Relaxed structures from a DFT study of interstitial H in amorphous In-Ga-Zn oxide (In:Ga:Zn = 3:2:1)

They can include metastable forms and reference structures, such as a clean host or a free molecule. Learned potentials proposed many of the starting structures, and made any amorphous part.

A periodic cell (Ga24HIn36O102Zn12, charge +1), relaxed in HSE06:
175
Lattice="13.0278 0 0 0 13.0278 0 0 0 13.0278" pbc="T T T"
O 7.632 6.06 0.095
Ga 2.786 5.593 0.167
O 8.557 10.133 0.245
In 6.219 10.985 0.246
In 3.684 0.879 0.288
O 8.982 1.02 0.338
O 7.122 2.97 0.471
O 9.828 7.893 0.628
O 3.978 3.033 0.848
O 4.45 6.108 0.813
Ga 10.408 9.763 0.832
In 12.807 5.101 0.871
O 11.009 11.505 0.996
O 5.792 12.885 1.104
In 7.722 8.23 1.203
Ga 2.821 10.699 1.168
In 10.62 2.266 1.313
O 1.148 9.97 1.291
O 1.791 4.79 1.417
Zn 7.408 4.701 1.508
In 7.429 1.161 1.74
O 0.53 12.697 1.703
O 3.518 8.71 1.933
O 11.7 3.838 1.954
O 9.197 5.476 2.145
Ga 2.714 3.283 2.178
O 6.524 10.163 2.203
O 3.196 0.811 2.313
O 1.094 2.461 2.41
O 12.341 6.539 2.39
In 12.675 10.935 2.401
Ga 4.892 6.075 2.629
In 10.421 7.295 2.61
O 11.159 9.421 2.601
O 3.888 11.157 2.612
O 8.871 2.652 2.746
Ga 1.434 0.738 2.843
Ga 4.955 9.42 2.889
O 6.146 4.782 2.967
O 5.866 7.646 2.979
O 11.279 1.347 3.074
O 8.564 8.248 3.103
O 8.509 12.788 3.06
In 4.888 12.962 3.17
O 6.222 1.584 3.41
H 9.182 2.118 3.493
Zn 2.693 7.871 3.511
In 12.528 3.002 3.677
Zn 7.63 11.08 3.692
Ga 10.193 0.071 3.827
O 3.551 3.26 3.818
O 3.492 6.138 3.768
In 9.083 4.472 3.944
O 11.403 11.743 4.125
O 1.047 10.898 4.198
In 12.787 6.366 4.407
Zn 2.934 11.051 4.425
In 5.638 3.306 4.498
In 7.229 7.539 4.54
O 4.067 9.328 4.532
O 0.754 0.874 4.577
O 0.683 4.501 4.563
O 1.151 7.87 4.576
O 10.985 4.165 4.665
O 6.175 12.087 4.679
O 11.019 7.625 4.753
In 10.706 9.737 4.792
Zn 7.585 0.686 4.871
O 3.612 12.854 4.997
In 2.67 4.677 5.093
O 8.865 10.607 5.134
O 7.59 3.769 5.242
O 9.502 0.908 5.325
O 8.672 6.219 5.25
In 12.948 12.107 5.502
In 2.18 1.13 6.066
O 6.771 8.928 6.051
In 1.108 9.219 6.064
O 6.287 1.356 6.183
O 4.467 3.993 6.213
O 12.309 10.223 6.217
Ga 5.152 12.928 6.182
Ga 11.376 4.326 6.437
O 6.285 6.306 6.44
In 4.736 9.559 6.455
Ga 7.752 5.098 6.561
O 12.283 5.97 6.585
In 10.162 7.001 6.642
O 2.463 6.019 6.679
O 2.745 10.294 6.724
Zn 10.466 1.373 6.94
O 12.013 2.72 6.976
O 1.842 2.89 7.136
Zn 4.418 5.917 7.121
O 10.106 9.042 7.137
In 8.318 10.251 7.122
O 9.827 4.907 7.25
O 1.031 12.724 7.15
O 3.803 0.78 7.386
O 5.136 11.428 7.351
Ga 0.917 6.284 7.631
Zn 7.169 2.096 7.706
Ga 6.725 7.765 7.656
O 4.79 7.906 7.849
O 0.509 8.135 7.774
In 3.837 2.975 7.964
O 8.423 7.025 8.005
Zn 11.763 9.514 8.021
O 7.431 4.138 8.091
In 3.089 11.89 8.115
O 9.014 1.82 8.231
O 11.188 12.998 8.157
Ga 0.293 3.076 8.26
O 7.922 11.902 8.387
O 7.067 9.35 8.631
O 0.61 4.869 8.85
O 4.359 4.949 8.931
O 5.662 2.323 9.02
In 9.306 3.813 9.124
In 13.021 12.711 9.095
In 9.443 12.981 9.309
O 2.459 7.159 9.408
O 12.378 10.604 9.412
In 6.103 11.107 9.354
Ga 3.992 8.243 9.487
O 11.286 3.707 9.585
O 4.059 10.021 9.649
O 0.244 1.863 9.717
O 1.881 12.114 9.713
O 3.146 2.294 9.839
In 6.264 4.312 9.801
Zn 0.886 8.307 9.786
Ga 8.607 7.071 9.853
O 4.612 12.489 10.041
O 12.223 7.44 10.099
Ga 4.656 1.272 10.173
O 6.912 6.432 10.178
Ga 3.388 5.778 10.263
In 12.123 5.426 10.444
O 9.712 5.752 10.529
O 7.914 3.26 10.647
O 9.221 8.54 10.785
O 9.902 1.238 10.949
O 9.72 11.519 10.907
O 4.468 7.203 11.017
In 1.697 2.926 11.125
In 3.008 11.119 11.135
In 11.639 2.444 11.191
O 1.347 9.619 11.235
Ga 12.703 10.5 11.199
O 6.867 10.881 11.305
Ga 8.57 10.158 11.377
Zn 10.985 7.916 11.55
O 2.673 4.761 11.552
O 12.694 12.293 11.582
O 5.491 4.726 11.7
O 13.02 3.964 11.816
O 5.082 1.627 11.925
Ga 6.238 6.511 11.908
Ga 8.603 2.391 12.068
In 10.498 12.705 12.441
O 11.623 6.141 12.501
O 11.889 9.387 12.477
O 1.786 1.535 12.597
O 10.002 3.5 12.639
Ga 5.42 3.262 12.776
In 9.628 5.586 12.767
O 2.104 7.274 12.81
O 6.183 8.197 12.841
O 4.176 10.237 12.819
O 11.91 1.271 12.936
O 2.512 12.134 12.93
Ga 0.561 0.214 12.953
In 4.062 8.13 13.009
Zn 0.779 8.633 13.001

A periodic cell (Ga24HIn36O102Zn12, charge -1), relaxed in r2SCAN:
175
Lattice="13.0278 0 0 0 13.0278 0 0 0 13.0278" pbc="T T T"
Zn 0.724 8.612 0.002
Ga 2.765 5.626 0.135
O 7.595 5.943 0.176
In 3.682 0.849 0.307
O 8.943 0.979 0.312
O 7.063 2.88 0.341
O 8.538 10.142 0.28
In 6.24 11.001 0.295
O 9.79 7.891 0.625
O 4.457 6.107 0.736
In 12.796 5.089 0.85
Ga 10.38 9.757 0.842
O 3.986 3.031 0.882
O 11.009 11.492 0.998
O 5.775 12.907 1.143
Ga 2.786 10.672 1.18
In 10.499 2.32 1.343
In 7.682 8.204 1.278
O 1.116 9.939 1.322
O 1.797 4.817 1.405
Zn 7.569 4.441 1.556
O 0.517 12.703 1.709
In 7.457 1.191 1.812
O 3.531 8.67 1.911
O 11.686 3.852 1.975
Ga 2.671 3.307 2.153
O 9.297 5.502 2.153
O 6.52 10.153 2.22
O 3.212 0.771 2.332
O 1.079 2.426 2.302
O 12.425 6.587 2.328
In 12.647 10.96 2.414
O 8.698 2.84 2.484
Ga 4.924 6.07 2.542
In 10.453 7.259 2.596
O 11.17 9.398 2.598
O 3.845 11.118 2.633
Ga 1.452 0.728 2.84
O 6.145 4.747 2.893
O 5.906 7.625 2.92
Ga 4.948 9.418 2.89
O 11.252 1.345 3.03
O 8.492 12.789 3.063
O 8.595 8.207 3.151
In 4.904 12.903 3.194
O 6.225 1.53 3.544
Zn 2.73 7.829 3.505
In 12.552 2.933 3.658
O 3.53 6.081 3.712
Ga 10.135 0.138 3.832
O 3.457 3.19 3.823
Zn 7.584 11.202 3.8
In 9.201 4.307 3.889
O 11.369 11.781 4.125
O 1.043 10.965 4.199
In 5.53 3.34 4.36
In 12.831 6.346 4.365
O 0.737 4.478 4.453
In 7.242 7.466 4.536
O 1.168 7.892 4.534
O 4.052 9.223 4.518
Zn 2.937 11.058 4.462
O 0.721 0.956 4.555
O 11.077 4.144 4.698
O 11.031 7.537 4.723
O 5.909 11.735 4.714
In 10.739 9.691 4.763
O 8.889 10.538 5.043
O 3.587 12.902 4.998
Zn 7.798 1.472 5.084
In 2.671 4.673 5.113
O 7.572 3.581 5.162
O 8.649 6.031 5.239
O 9.623 0.997 5.383
In 12.903 12.163 5.509
In 2.193 1.18 6.042
O 6.85 8.92 6.035
In 1.143 9.256 6.023
Ga 5.185 12.892 6.149
O 4.53 4.028 6.153
O 12.327 10.242 6.21
O 6.387 1.208 6.338
O 6.261 6.337 6.327
Ga 7.573 4.978 6.435
In 4.856 9.686 6.358
Ga 11.534 4.333 6.46
O 12.468 5.958 6.546
O 2.525 6.089 6.644
In 10.138 6.904 6.607
O 2.795 10.368 6.631
Zn 10.568 1.419 7.006
O 12.144 2.704 6.978
O 10.214 8.923 7.043
O 1.902 2.99 7.079
Zn 4.445 5.998 7.077
In 8.485 10.206 7.065
O 1.026 12.784 7.14
O 10.028 4.93 7.314
O 3.815 0.819 7.385
O 5.135 11.474 7.413
Ga 1.007 6.332 7.662
Ga 6.755 7.864 7.664
O 4.854 7.976 7.83
O 0.563 8.192 7.769
H 9.251 11.601 7.809
In 3.905 3.004 7.917
O 8.406 7.121 8.023
Zn 11.81 9.447 8.005
Zn 7.14 1.489 8.115
O 7.483 4.286 8.078
In 3.077 11.924 8.113
O 11.212 0.046 8.241
O 9.068 1.865 8.184
Ga 0.382 3.098 8.287
O 7.116 9.561 8.574
O 0.681 4.894 8.881
O 4.385 5.003 8.866
O 5.639 2.369 9.052
In 9.322 3.805 9.056
In 13.006 12.729 9.131
O 7.331 12.856 9.168
O 2.452 7.157 9.343
In 9.395 12.964 9.342
O 12.343 10.571 9.409
In 6.056 11.237 9.437
Ga 3.991 8.267 9.451
O 11.315 3.708 9.583
O 4.019 10.041 9.646
O 0.284 1.894 9.74
O 1.822 12.066 9.695
O 3.117 2.36 9.788
In 6.299 4.344 9.759
Zn 0.9 8.35 9.791
Ga 8.608 7.061 9.865
O 12.229 7.472 10.062
O 4.439 12.515 10.1
Ga 4.596 1.295 10.162
Ga 3.407 5.782 10.226
O 6.915 6.454 10.233
In 12.111 5.448 10.43
O 9.737 5.771 10.536
O 7.929 3.271 10.596
O 9.217 8.541 10.79
O 9.714 11.477 10.93
O 9.907 1.241 10.954
O 4.447 7.227 10.979
In 1.691 2.946 11.13
In 11.612 2.472 11.225
Ga 12.663 10.498 11.2
In 2.97 11.135 11.152
O 1.321 9.621 11.259
Ga 8.54 10.139 11.408
O 6.803 10.766 11.354
O 2.66 4.79 11.523
Zn 10.974 7.919 11.526
O 5.435 4.722 11.642
O 12.673 12.301 11.58
O 5.004 1.629 11.91
O 13.016 3.993 11.852
Ga 8.555 2.364 12.035
Ga 6.248 6.45 11.976
O 11.621 6.181 12.485
O 11.87 9.373 12.487
In 10.47 12.718 12.458
O 1.79 1.528 12.584
O 9.972 3.503 12.604
Ga 5.372 3.266 12.734
In 9.617 5.607 12.803
O 2.081 7.299 12.776
O 6.196 8.155 12.845
O 4.167 10.26 12.834
Ga 0.523 0.246 12.967
O 11.892 1.295 12.972
In 4.064 8.156 12.954
O 2.458 12.121 12.962

A periodic cell (Ga24HIn36O102Zn12, charge -1), relaxed in HSE06:
175
Lattice="13.0278 0 0 0 13.0278 0 0 0 13.0278" pbc="T T T"
Ga 2.773 5.629 0.117
O 7.623 5.881 0.194
In 3.64 0.857 0.3
O 8.966 1.01 0.333
O 7.055 2.849 0.325
O 8.575 10.147 0.288
In 6.183 11.031 0.296
O 9.779 7.878 0.646
O 4.458 6.096 0.744
Ga 10.414 9.737 0.807
O 3.968 3.021 0.86
In 12.813 5.11 0.898
O 11.05 11.472 0.961
Ga 2.792 10.66 1.156
O 5.793 12.92 1.151
In 10.496 2.347 1.348
In 7.696 8.278 1.284
O 1.118 9.939 1.288
O 1.805 4.827 1.39
Zn 7.573 4.427 1.56
O 0.528 12.704 1.689
In 7.472 1.192 1.818
O 3.54 8.668 1.907
O 11.706 3.848 1.974
Ga 2.674 3.318 2.139
O 9.325 5.513 2.199
O 6.511 10.139 2.176
O 3.207 0.767 2.322
O 1.088 2.438 2.315
O 12.407 6.582 2.387
In 12.659 10.957 2.388
O 8.69 2.859 2.486
Ga 4.928 6.078 2.548
In 10.447 7.276 2.622
O 11.179 9.405 2.591
O 3.856 11.122 2.598
Ga 1.448 0.734 2.827
O 6.137 4.748 2.891
Ga 4.949 9.422 2.884
O 11.258 1.367 3.024
O 5.892 7.631 2.954
O 8.515 12.8 3.065
O 8.585 8.217 3.153
In 4.902 12.914 3.172
O 6.22 1.538 3.532
Zn 2.736 7.834 3.504
In 12.555 2.952 3.653
O 3.53 6.087 3.711
Ga 10.157 0.154 3.829
O 3.466 3.22 3.797
Zn 7.614 11.232 3.835
In 9.199 4.313 3.902
O 11.379 11.786 4.117
O 1.051 10.956 4.162
In 5.525 3.342 4.338
In 12.831 6.366 4.396
Zn 2.945 11.054 4.431
O 0.74 0.935 4.546
O 0.727 4.488 4.47
In 7.245 7.479 4.533
O 4.053 9.261 4.517
O 1.186 7.886 4.558
O 11.057 4.099 4.715
O 11.013 7.552 4.745
O 5.914 11.755 4.668
In 10.746 9.698 4.752
O 3.588 12.892 4.984
Zn 7.802 1.483 5.095
In 2.672 4.679 5.091
O 8.898 10.51 5.072
O 7.561 3.588 5.155
O 8.627 6.04 5.251
O 9.632 0.997 5.377
In 12.931 12.132 5.473
In 2.188 1.148 6.041
O 6.829 8.911 6.022
In 1.151 9.241 6.04
O 4.519 4.003 6.14
Ga 5.183 12.865 6.119
O 12.338 10.221 6.184
O 6.39 1.165 6.332
O 6.243 6.333 6.334
Ga 7.542 4.98 6.426
In 4.836 9.659 6.375
Ga 11.523 4.338 6.464
O 12.453 5.958 6.537
In 10.105 6.908 6.616
O 2.784 10.355 6.646
O 2.511 6.047 6.654
Zn 10.576 1.377 7.007
O 12.113 2.722 7.024
O 1.91 2.95 7.071
Zn 4.431 5.981 7.09
O 10.216 8.906 7.08
In 8.51 10.196 7.097
O 0.998 12.774 7.121
O 10.02 4.938 7.315
O 3.808 0.805 7.367
O 5.122 11.458 7.39
Ga 6.748 7.862 7.64
Ga 0.987 6.31 7.657
O 4.853 7.972 7.835
O 0.58 8.174 7.766
H 9.266 11.605 7.803
In 3.91 2.989 7.906
Zn 11.83 9.436 8.002
Zn 7.096 1.42 8.119
O 7.473 4.278 8.064
O 8.384 7.125 8.051
In 3.085 11.923 8.101
O 9.034 1.808 8.155
O 11.198 0.055 8.294
Ga 0.415 3.086 8.266
O 7.088 9.571 8.54
O 0.646 4.877 8.863
O 4.4 4.981 8.872
In 9.296 3.713 8.975
O 5.629 2.357 9.061
In 13.001 12.721 9.13
O 7.335 12.81 9.174
O 2.487 7.146 9.351
O 12.328 10.582 9.404
In 6.043 11.22 9.441
In 9.387 12.973 9.374
Ga 4.015 8.256 9.469
O 0.251 1.913 9.729
O 11.203 3.783 9.669
O 4.036 10.027 9.667
O 1.819 12.051 9.663
O 3.097 2.356 9.77
In 6.313 4.339 9.761
Zn 0.94 8.325 9.797
Ga 8.584 7.121 9.897
O 12.287 7.447 10.062
O 4.424 12.509 10.063
Ga 4.566 1.287 10.154
Ga 3.439 5.774 10.235
O 6.941 6.416 10.276
In 12.123 5.454 10.485
O 7.962 3.315 10.585
O 9.828 6.044 10.709
O 9.181 8.66 10.72
O 9.885 1.278 10.966
O 4.471 7.214 10.983
O 9.697 11.537 10.964
In 1.677 2.943 11.117
In 2.956 11.129 11.133
In 11.592 2.495 11.229
O 1.312 9.634 11.244
Ga 12.647 10.496 11.191
Zn 10.925 7.897 11.423
Ga 8.527 10.199 11.432
O 6.786 10.801 11.381
O 2.662 4.782 11.513
O 5.44 4.693 11.644
O 12.677 12.298 11.571
O 13.02 3.975 11.837
O 4.964 1.605 11.904
Ga 8.568 2.411 12.045
Ga 6.287 6.396 12.018
O 11.843 9.338 12.437
In 10.46 12.744 12.484
O 1.767 1.516 12.557
O 9.966 3.542 12.638
O 11.7 6.187 12.553
Ga 5.367 3.232 12.725
O 2.115 7.309 12.769
O 4.164 10.233 12.816
In 9.668 5.661 12.872
O 6.221 8.104 12.867
O 2.494 12.113 12.94
Ga 0.49 0.256 12.954
O 11.874 1.302 12.961
In 4.098 8.138 12.96
Zn 0.725 8.604 12.994

A periodic cell (Ga24HIn36O102Zn12, charge -1), relaxed in r2SCAN:
175
Lattice="13.0278 0 0 0 13.0278 0 0 0 13.0278" pbc="T T T"
Zn 0.736 8.599 0.03
Ga 2.774 5.62 0.136
O 7.595 5.91 0.16
In 3.704 0.841 0.318
O 8.963 0.988 0.325
O 7.067 2.871 0.311
O 8.53 10.146 0.275
In 6.262 11.028 0.269
O 4.47 6.119 0.718
O 9.749 7.879 0.654
O 3.985 3.034 0.849
Ga 10.385 9.736 0.848
In 12.8 5.123 0.873
O 11.015 11.469 1.007
O 5.761 12.921 1.139
Ga 2.789 10.667 1.182
In 10.507 2.349 1.337
In 7.665 8.255 1.305
O 1.116 9.937 1.343
O 1.805 4.822 1.412
Zn 7.573 4.445 1.549
O 0.557 12.688 1.736
In 7.445 1.197 1.781
O 3.542 8.696 1.887
O 11.675 3.886 1.982
Ga 2.675 3.287 2.13
O 9.263 5.532 2.209
O 6.517 10.181 2.207
O 3.202 0.826 2.347
O 1.069 2.44 2.326
O 8.683 2.86 2.442
O 12.391 6.602 2.364
In 12.635 10.961 2.43
Ga 4.931 6.095 2.524
In 10.415 7.276 2.647
O 11.154 9.38 2.602
O 3.829 11.146 2.637
Ga 1.44 0.743 2.88
O 6.146 4.773 2.87
O 5.926 7.647 2.896
Ga 4.948 9.455 2.879
O 11.312 1.339 2.973
O 8.466 12.799 3.061
O 8.592 8.316 3.199
In 4.877 12.934 3.205
O 6.186 1.586 3.499
Zn 2.731 7.853 3.486
In 12.543 2.96 3.666
O 3.562 6.122 3.721
Ga 10.135 0.189 3.786
O 3.47 3.252 3.789
In 9.184 4.266 3.907
Zn 7.584 11.234 3.862
O 11.315 11.774 4.024
O 1.014 10.961 4.25
In 5.52 3.411 4.359
In 12.794 6.375 4.401
O 0.703 4.505 4.5
In 7.241 7.472 4.534
O 1.183 7.87 4.534
O 4.044 9.245 4.495
Zn 2.914 11.082 4.469
O 0.705 0.953 4.589
O 11.075 4.194 4.699
O 5.909 11.8 4.704
O 11.003 7.613 4.78
In 10.656 9.765 4.753
Zn 7.675 1.428 4.902
O 3.574 12.908 5.02
O 9.536 1.359 5.103
In 2.656 4.699 5.082
O 7.536 3.633 5.171
O 8.666 6.075 5.233
O 8.859 10.678 5.216
In 12.799 12.174 5.537
O 6.817 8.908 6.041
In 1.106 9.286 5.975
In 2.145 1.118 6.111
O 4.487 4.007 6.164
O 12.265 10.17 6.177
Ga 5.18 12.891 6.184
O 6.418 1.193 6.328
O 6.268 6.287 6.36
In 4.812 9.632 6.366
Ga 11.503 4.372 6.47
Ga 7.668 5.006 6.472
O 12.404 6.005 6.596
O 2.506 6.065 6.649
In 10.121 6.97 6.638
O 2.791 10.34 6.636
O 11.089 12.746 6.676
Zn 10.436 1.566 6.772
O 12.086 2.738 7.009
O 1.873 2.938 7.126
Zn 4.426 5.953 7.074
O 10.1 8.989 7.216
In 8.391 10.291 7.202
O 1.037 12.696 7.212
O 9.94 4.915 7.285
O 3.828 0.785 7.411
O 5.161 11.433 7.408
Ga 6.724 7.787 7.629
H 11.339 12.448 7.566
Ga 1.012 6.36 7.684
O 0.579 8.214 7.749
O 4.803 7.927 7.8
Zn 7.266 1.938 7.871
In 3.888 2.968 7.923
O 7.47 4.078 8.026
O 8.366 6.978 8.005
Zn 11.821 9.406 7.998
In 3.044 11.879 8.122
O 9.173 1.809 8.236
Ga 0.354 3.117 8.304
O 8.056 11.933 8.506
O 7.077 9.362 8.643
O 0.688 4.909 8.883
O 4.387 4.967 8.872
O 5.697 2.299 9.03
In 9.368 3.865 9.118
O 2.423 7.144 9.34
In 12.972 12.743 9.256
In 9.758 12.934 9.324
Ga 3.961 8.256 9.422
O 12.452 10.467 9.434
In 6.14 11.144 9.363
O 11.353 3.728 9.601
O 3.999 10.033 9.611
O 0.301 1.942 9.781
O 3.164 2.342 9.814
In 6.296 4.322 9.754
Zn 0.888 8.428 9.764
O 1.884 12.17 9.771
Ga 8.589 7.072 9.851
O 12.246 7.47 10.038
Ga 4.624 1.258 10.147
O 4.614 12.475 10.064
Ga 3.402 5.779 10.216
O 6.915 6.407 10.222
In 12.176 5.458 10.457
O 9.73 5.773 10.512
O 7.939 3.265 10.578
O 9.216 8.54 10.78
O 9.894 1.26 10.978
O 4.443 7.228 10.953
O 9.835 11.446 10.986
In 1.717 2.94 11.149
In 3.009 11.129 11.157
In 11.629 2.49 11.252
O 1.358 9.622 11.296
Ga 12.684 10.478 11.253
O 6.89 10.905 11.314
Ga 8.587 10.163 11.404
O 2.664 4.791 11.521
Zn 10.988 7.929 11.474
O 5.428 4.71 11.63
O 12.711 12.266 11.658
O 5.027 1.601 11.898
O 0.009 4.009 11.887
Ga 8.566 2.382 12.042
Ga 6.255 6.433 11.973
O 11.626 6.208 12.485
O 11.876 9.332 12.51
In 10.499 12.73 12.502
O 1.809 1.531 12.611
O 9.978 3.533 12.599
Ga 5.375 3.249 12.71
In 9.625 5.649 12.82
O 2.092 7.293 12.789
O 6.216 8.151 12.818
O 4.208 10.267 12.82
In 4.077 8.161 12.93
Ga 0.556 0.242 13.004
O 11.915 1.301 12.98
O 2.493 12.118 12.972

A periodic cell (Ga24HIn36O102Zn12, charge -1), relaxed in HSE06:
175
Lattice="13.0278 0 0 0 13.0278 0 0 0 13.0278" pbc="T T T"
Ga 2.756 5.629 0.097
O 7.668 5.729 0.121
In 6.15 11.091 0.207
In 3.656 0.862 0.331
O 7.065 2.807 0.317
O 8.63 10.136 0.269
O 8.986 0.988 0.377
O 4.448 6.101 0.704
O 9.712 7.814 0.69
O 3.937 3.04 0.827
Ga 10.44 9.679 0.818
In 12.758 5.154 0.867
O 11.08 11.422 0.969
Ga 2.799 10.647 1.152
O 5.775 12.937 1.157
In 10.493 2.366 1.35
In 7.678 8.394 1.32
O 1.118 9.949 1.317
O 1.761 4.85 1.366
Zn 7.63 4.437 1.609
O 0.57 12.7 1.734
In 7.456 1.191 1.813
O 3.538 8.681 1.842
O 11.637 3.92 1.969
O 6.436 10.104 2.001
Ga 2.634 3.338 2.102
O 1.055 2.455 2.324
O 3.202 0.806 2.354
O 12.323 6.591 2.384
In 12.647 10.97 2.409
O 8.686 2.847 2.481
O 9.103 5.569 2.487
Ga 4.933 6.092 2.505
O 11.191 9.36 2.587
O 3.836 11.134 2.606
In 10.347 7.236 2.671
O 6.074 4.708 2.805
Ga 4.944 9.427 2.827
Ga 1.44 0.766 2.879
O 5.942 7.623 2.91
O 11.338 1.393 2.989
O 8.604 8.428 3.233
O 8.492 12.849 3.173
In 4.877 12.91 3.195
O 6.17 1.56 3.523
Zn 2.737 7.851 3.471
In 12.537 3.032 3.641
O 3.549 6.116 3.685
Ga 10.179 0.272 3.841
O 3.427 3.269 3.753
In 9.178 4.2 4.021
O 11.307 11.799 4
O 1.007 10.949 4.235
Zn 7.694 11.416 4.203
In 5.461 3.395 4.297
In 12.78 6.419 4.402
Zn 2.916 11.077 4.439
O 0.707 4.548 4.452
In 7.281 7.488 4.508
O 1.178 7.894 4.508
O 4.058 9.248 4.452
O 0.744 0.921 4.593
In 10.666 9.762 4.669
O 5.9 11.769 4.704
O 11.084 4.201 4.752
O 10.943 7.617 4.816
Zn 7.671 1.476 4.93
O 3.605 12.898 5.016
O 9.552 1.486 5.112
In 2.651 4.711 5.052
O 7.448 3.632 5.174
O 8.594 6.066 5.338
O 8.955 10.65 5.397
In 12.807 12.16 5.512
In 1.093 9.305 5.942
O 6.81 8.896 6.016
In 2.157 1.073 6.117
O 4.467 3.948 6.136
O 12.227 10.154 6.14
Ga 5.18 12.878 6.203
O 6.161 6.295 6.341
In 4.821 9.646 6.314
O 6.507 1.074 6.389
Ga 11.579 4.436 6.502
Ga 7.494 5.011 6.462
O 2.506 6.047 6.623
O 12.503 6.039 6.556
O 2.794 10.345 6.575
O 11.145 12.842 6.61
In 10.049 6.973 6.672
Zn 10.463 1.635 6.796
O 12.109 2.788 7.041
O 1.899 2.886 7.125
Zn 4.38 5.947 7.085
O 1.041 12.654 7.193
O 3.836 0.753 7.411
O 10.075 4.997 7.382
O 10.119 8.894 7.442
In 8.492 10.221 7.362
O 5.157 11.409 7.408
H 11.289 12.47 7.487
Ga 6.66 7.803 7.585
Ga 1.041 6.384 7.683
O 0.629 8.255 7.731
O 4.764 7.968 7.771
Zn 7.292 1.922 7.913
In 3.901 2.944 7.918
O 7.485 4.088 8.022
O 8.258 6.976 8.003
Zn 11.884 9.38 7.993
In 3.038 11.827 8.104
O 9.201 1.827 8.266
Ga 0.408 3.095 8.296
O 7.035 9.357 8.647
O 8.121 11.891 8.587
O 0.696 4.894 8.851
O 4.4 4.948 8.867
O 5.703 2.293 9.043
In 9.379 3.905 9.111
In 12.965 12.733 9.236
O 2.411 7.116 9.291
Ga 3.926 8.275 9.39
O 12.456 10.479 9.437
In 6.159 11.159 9.359
In 9.823 12.95 9.358
O 3.908 10.052 9.567
O 11.321 3.746 9.684
O 1.891 12.196 9.739
O 0.302 1.952 9.783
O 3.17 2.331 9.808
In 6.305 4.31 9.764
Ga 8.517 7.118 9.829
Zn 0.914 8.445 9.758
O 12.312 7.424 9.998
O 4.653 12.463 10.082
Ga 4.623 1.246 10.155
Ga 3.418 5.787 10.198
O 6.906 6.365 10.273
In 12.265 5.43 10.444
O 9.713 5.85 10.455
O 7.965 3.29 10.581
O 9.199 8.564 10.752
O 4.413 7.259 10.901
O 9.879 1.255 11.021
O 9.857 11.462 11.014
In 1.724 2.929 11.144
In 2.975 11.14 11.137
In 11.622 2.486 11.275
Zn 11 7.926 11.335
O 1.339 9.646 11.286
Ga 12.661 10.496 11.254
O 6.895 10.887 11.328
Ga 8.611 10.183 11.424
O 2.652 4.796 11.483
O 5.422 4.668 11.641
O 12.72 12.275 11.658
O 4.986 1.583 11.915
O 0.026 3.994 11.892
Ga 6.312 6.33 12.036
Ga 8.564 2.388 12.058
O 11.629 6.198 12.436
O 11.861 9.288 12.458
In 10.483 12.726 12.544
O 1.78 1.521 12.6
O 9.972 3.538 12.614
In 9.624 5.66 12.627
Ga 5.378 3.217 12.737
O 2.112 7.307 12.746
O 6.255 8.023 12.843
O 4.185 10.228 12.756
In 4.123 8.129 12.897
Ga 0.518 0.257 13.011
O 11.89 1.302 12.994
Zn 0.761 8.614 13.025
O 2.537 12.114 12.962
